Relaxed structures: I41/amd Sn(100) on P6/mmm LaGa2(10-12)

6 cells of Sn(100) on 3 of LaGa2(10-12), with [001] along [4-2-2-3]; the film is strained by +3.3% and −3.5% in the plane and +0.7% along its normal. The learned potential PET-MAD placed the film on the substrate, for up to three pairs of terminations. DFT then relaxed up to 6 Å on each side of the interface, with the rest of the substrate held and the rest of the film rigid, and the same atoms of each slab alone.

The interface (Ga42La21Sn48), relaxed in r2SCAN+rVV10:
111
Lattice="4.2831 8.6544 0 -8.5663 8.6544 0 0 0 36" pbc="T T F"
Ga -6.428 8.523 6.504
Ga -2.145 8.523 6.504
Ga 2.138 8.523 6.504
Ga -0.004 1.042 7.051
Ga -4.288 9.697 7.051
Ga -0.004 9.697 7.051
La -4.286 6.599 7.219
La -0.003 6.599 7.219
La -4.286 15.253 7.219
Ga -0.003 3.385 8.054
Ga -4.287 12.039 8.054
Ga -0.003 12.039 8.054
Ga -2.146 4.506 8.648
Ga 2.138 4.506 8.648
Ga -2.145 13.16 8.648
La -6.422 10.074 9.254
La -2.139 10.074 9.254
La 2.144 10.074 9.254
Ga -6.427 6.849 9.539
Ga -2.144 6.849 9.539
Ga 2.139 6.849 9.539
Ga -4.286 7.809 10.402
Ga -0.003 7.809 10.402
Ga -4.286 16.464 10.402
La -4.279 4.635 11.095
La 0.004 4.635 11.095
La -4.279 13.289 11.095
Ga 0 1.323 11.675
Ga -4.283 9.977 11.675
Ga 0 9.977 11.675
Ga -2.142 2.383 12.311
Ga -6.425 11.037 12.311
Ga -2.142 11.037 12.311
La -6.425 7.77 12.948
La -2.142 7.77 12.948
La 2.142 7.77 12.948
Ga -2.142 4.478 13.641
Ga 2.148 4.486 13.623
Ga -2.138 13.141 13.631
Ga -4.284 5.503 14.306
Ga -0.002 5.514 14.277
Ga -4.272 14.172 14.305
La -0.005 2.25 14.817
La -4.28 10.89 14.813
La 0.012 10.905 14.837
Ga -4.28 7.659 15.464
Ga 0.013 7.672 15.452
Ga -4.28 16.315 15.534
Ga -6.421 8.681 16.13
Ga -2.139 8.698 16.123
Ga 2.157 8.742 16.131
La 2.128 5.509 16.784
La -2.132 5.53 16.866
La -2.138 14.2 16.901
Ga -6.422 10.859 17.224
Ga -2.151 2.211 17.435
Ga -2.139 10.826 17.4
Ga -4.271 12.033 17.648
Ga 0.017 3.382 17.727
Ga -0.016 12.061 17.718
La 0.031 8.647 18.523
La -4.246 8.679 18.592
La -0.002 0.199 18.702
Sn 0.055 5.476 19.533
Sn -4.443 14.094 19.469
Sn -4.206 5.231 19.79
Sn -5.994 11.208 19.973
Sn -1.907 10.417 20.272
Sn 1.258 11.056 20.45
Sn -6.448 7.195 20.574
Sn 2.151 7.2 20.606
Sn -2.082 7.026 20.683
Sn -0.096 3.041 21.134
Sn -2.53 12.965 21.342
Sn -4.367 9.18 21.805
Sn 2.215 7.032 23.517
Sn -0.914 7.193 23.513
Sn 0.887 10.125 23.497
Sn 0.887 4.316 23.637
Sn -2.876 15.825 23.57
Sn -0.338 1.042 23.656
Sn -2.169 4.318 23.722
Sn -2.198 9.959 23.695
Sn -4.39 13.139 23.693
Sn -4.082 6.881 23.764
Sn -5.968 10.49 23.805
Sn -0.971 12.768 23.772
Sn -0.316 1.637 26.618
Sn -2.287 3.994 26.615
Sn 1.111 4.522 26.618
Sn -0.86 6.879 26.615
Sn -3.886 7.406 26.618
Sn 2.539 7.406 26.618
Sn -5.857 9.764 26.615
Sn 0.568 9.764 26.615
Sn -2.458 10.291 26.618
Sn -4.429 12.649 26.615
Sn -1.03 13.176 26.618
Sn -3.001 15.534 26.615
Sn -0.472 1.172 29.565
Sn 0.956 4.056 29.565
Sn -2.139 4.463 29.563
Sn -4.041 6.941 29.565
Sn 2.383 6.941 29.565
Sn -7.136 7.348 29.563
Sn -0.711 7.348 29.563
Sn -2.614 9.826 29.565
Sn -5.708 10.232 29.563
Sn 0.716 10.233 29.563
Sn -1.186 12.711 29.565
Sn -4.281 13.117 29.563

The strained slab of I41/amd Sn(100) alone (Sn48), relaxed in r2SCAN+rVV10:
48
Lattice="4.2831 8.6544 0 -8.5663 8.6544 0 0 0 22.4" pbc="T T F"
Sn -0.375 1.315 6.822
Sn 1.053 4.199 6.822
Sn -2.038 4.563 6.819
Sn -3.946 7.082 6.822
Sn 2.481 7.084 6.822
Sn -7.036 7.447 6.82
Sn -0.611 7.448 6.819
Sn -2.518 9.967 6.822
Sn -5.609 10.332 6.82
Sn 0.817 10.333 6.82
Sn -1.09 12.852 6.822
Sn -4.181 13.217 6.82
Sn -0.302 1.589 9.72
Sn -2.11 4.303 9.718
Sn 1.126 4.474 9.72
Sn -7.108 7.187 9.718
Sn -0.683 7.188 9.717
Sn -3.872 7.358 9.72
Sn 2.554 7.358 9.72
Sn -5.68 10.072 9.718
Sn 0.745 10.072 9.718
Sn -2.444 10.242 9.72
Sn -4.252 12.957 9.718
Sn -1.016 13.127 9.72
Sn -0.22 1.769 12.675
Sn -2.191 4.127 12.672
Sn 1.208 4.654 12.675
Sn -0.763 7.012 12.672
Sn -3.789 7.538 12.675
Sn 2.636 7.539 12.675
Sn -5.76 9.896 12.672
Sn 0.664 9.896 12.672
Sn -2.361 10.423 12.675
Sn -4.332 12.781 12.672
Sn -0.934 13.308 12.675
Sn -2.905 15.666 12.672
Sn -0.376 1.304 15.622
Sn 1.052 4.189 15.622
Sn -2.042 4.595 15.619
Sn -3.945 7.074 15.622
Sn 2.48 7.074 15.622
Sn -7.04 7.48 15.619
Sn -0.615 7.48 15.619
Sn -2.517 9.958 15.622
Sn -5.612 10.365 15.619
Sn 0.813 10.365 15.619
Sn -1.089 12.843 15.622
Sn -4.184 13.25 15.619

The interface (Ga42La21Sn48), relaxed in r2SCAN+rVV10:
111
Lattice="4.2831 8.6544 0 -8.5663 8.6544 0 0 0 36" pbc="T T F"
La -2.155 3.409 6.579
La -6.439 12.064 6.579
La -2.155 12.064 6.579
Ga -6.432 8.729 7.186
Ga -2.149 8.729 7.186
Ga 2.134 8.729 7.186
Ga -0.009 1.379 7.38
Ga -4.292 10.033 7.38
Ga -0.009 10.033 7.38
La -4.289 6.799 8.168
La -0.006 6.799 8.168
La -4.289 15.453 8.168
Ga -0.008 3.543 8.769
Ga -4.291 12.197 8.769
Ga -0.008 12.197 8.769
Ga -2.15 4.65 9.408
Ga 2.134 4.65 9.408
Ga -2.15 13.305 9.408
La -6.424 10.044 10.162
La -2.14 10.044 10.162
La 2.143 10.044 10.162
Ga -6.433 6.812 10.636
Ga -2.15 6.812 10.636
Ga 2.133 6.812 10.636
Ga -4.291 7.837 11.325
Ga -0.008 7.837 11.325
Ga -4.291 16.491 11.325
La -4.283 4.59 11.95
La 0 4.59 11.95
La -4.283 13.245 11.95
Ga 0 1.323 12.587
Ga -4.283 9.977 12.587
Ga 0 9.977 12.587
Ga -2.142 2.383 13.224
Ga -6.425 11.037 13.224
Ga -2.142 11.037 13.224
La 2.143 7.734 13.839
La -6.433 7.747 13.867
La -2.134 7.754 13.861
Ga -2.148 4.525 14.477
Ga 2.145 4.519 14.481
Ga -2.141 13.175 14.5
Ga 0.001 5.526 15.195
Ga -4.291 5.571 15.15
Ga -4.275 14.193 15.197
La -0.024 2.286 15.742
La -4.275 10.956 15.73
La 0.006 10.959 15.773
Ga 0.042 7.783 16.188
Ga -4.331 16.432 16.212
Ga -4.282 7.751 16.315
Ga -6.443 8.762 16.924
Ga -2.12 8.802 16.903
Ga 2.133 8.675 17.219
La 2.146 5.522 17.683
La -2.124 5.638 17.666
La -2.148 14.298 17.764
Ga -6.428 10.968 18.017
Ga -2.161 2.357 18.138
Ga -2.116 10.983 18.145
Ga 0.005 3.503 18.662
Ga -4.284 12.162 18.666
Ga 0.021 12.331 18.68
Sn -1.427 8.259 19.605
Sn -7.098 8.461 19.672
Sn 2.046 7.764 20.079
Sn -4.426 7.466 20.442
Sn 0.09 5.535 20.491
Sn -4.304 14.396 20.512
Sn -0.727 1.641 20.618
Sn 0.439 10.314 20.577
Sn -3.374 10.294 20.688
Sn -2.834 5.018 20.79
Sn -6.2 11.552 20.786
Sn -1.696 12.957 20.859
Sn 2.125 7.951 23.342
Sn -4.914 13.312 23.32
Sn -3.47 16.126 23.296
Sn 0.635 5.124 23.371
Sn -1.327 7.4 23.423
Sn -4.228 7.965 23.364
Sn -0.632 2.214 23.47
Sn -2.847 4.278 23.546
Sn -6.28 10.177 23.476
Sn 0.007 10.176 23.462
Sn -2.875 11.015 23.479
Sn -1.379 13.941 23.573
Sn -0.962 1.606 26.355
Sn 0.466 4.491 26.355
Sn -2.56 5.018 26.358
Sn -4.531 7.376 26.355
Sn 1.894 7.376 26.355
Sn -7.557 7.903 26.358
Sn -1.132 7.903 26.358
Sn -3.103 10.261 26.355
Sn -6.129 10.788 26.358
Sn 0.295 10.788 26.358
Sn -1.676 13.146 26.355
Sn -4.702 13.673 26.358
Sn -0.813 2.075 29.303
Sn -2.716 4.553 29.305
Sn 0.614 4.96 29.303
Sn -1.288 7.438 29.305
Sn -4.383 7.845 29.303
Sn 2.042 7.845 29.303
Sn -6.285 10.323 29.305
Sn 0.14 10.323 29.305
Sn -2.955 10.729 29.303
Sn -4.857 13.208 29.305
Sn -1.527 13.614 29.303
Sn -3.43 16.093 29.305
